Relaxed surfaces of Ba2AgPt (Amm2)

Miller indices refer to the conventional cell with roughly a = 4.8 Å, b = 4.5 Å, c = 12.2 Å. A slab's termination, or an adsorbate's site, needn't be the most stable one. Unless it was free, the lattice is the bulk crystal's, which may come from another functional.

A (001) slab (2 Ag, 4 Ba and 2 Pt atoms), relaxed in r2SCAN with the first 4 atoms held:
8
Lattice="4.5149 0 0 0 4.7654 0 0 0 25.1348" pbc="T T F"
Ba 0 0 6.571
Pt 2.257 2.383 7.618
Ag 2.257 0 9.098
Ba 0 2.383 9.967
Ba 2.257 0 12.664
Pt 0 2.383 13.527
Ag 0 0 15.134
Ba 2.257 2.383 15.94

A (001) slab (2 Ag, 4 Ba and 2 Pt atoms), relaxed in r2SCAN with the first 4 atoms held:
8
Lattice="4.5149 0 0 0 4.7654 0 0 0 25.1348" pbc="T T F"
Ba 2.257 2.383 6.743
Ag 0 0 7.53
Pt 0 2.383 9.203
Ba 2.257 0 9.967
Ba 0 2.383 12.671
Ag 2.257 0 13.55
Pt 2.257 2.383 15.026
Ba 0 0 16.073

A (001) slab with O added as an adsorbate (4 Ag, 8 Ba, 1 O and 4 Pt atoms), relaxed in r2SCAN with the first 8 atoms held:
17
Lattice="4.5149 4.7654 0 -4.5149 4.7654 0 0 0 25.1348" pbc="T T F"
Ba 0 0 6.571
Ba 0 4.765 6.571
Pt -2.257 2.383 7.618
Pt 2.257 2.383 7.618
Ag -2.257 4.765 9.098
Ag 2.257 4.765 9.098
Ba 0 2.383 9.967
Ba 0 7.148 9.967
Ba -2.257 4.766 12.634
Ba 2.257 4.765 12.752
Pt 0 2.383 13.356
Pt 0 7.148 13.356
Ag -4.382 4.766 15.044
Ag -0.133 4.766 15.044
O 2.257 4.766 15.262
Ba 2.257 2.487 15.941
Ba 2.257 7.045 15.941

A (001) slab with O added as an adsorbate (4 Ag, 8 Ba, 1 O and 4 Pt atoms), relaxed in r2SCAN with the first 8 atoms held:
17
Lattice="4.5149 4.7654 0 -4.5149 4.7654 0 0 0 25.1348" pbc="T T F"
Ba 0 0 6.571
Ba 0 4.765 6.571
Pt -2.257 2.383 7.618
Pt 2.257 2.383 7.618
Ag -2.257 4.765 9.098
Ag 2.257 4.765 9.098
Ba 0 2.383 9.967
Ba 0 7.148 9.967
Ba -2.276 4.735 12.607
Ba 2.276 4.735 12.607
Pt 0 2.416 13.296
Pt 0 7.204 13.414
Ag 0 4.893 14.995
Ag 0 9.408 15.045
Ba -2.028 2.343 16.151
Ba 2.028 2.343 16.151
O 0 1.321 16.731
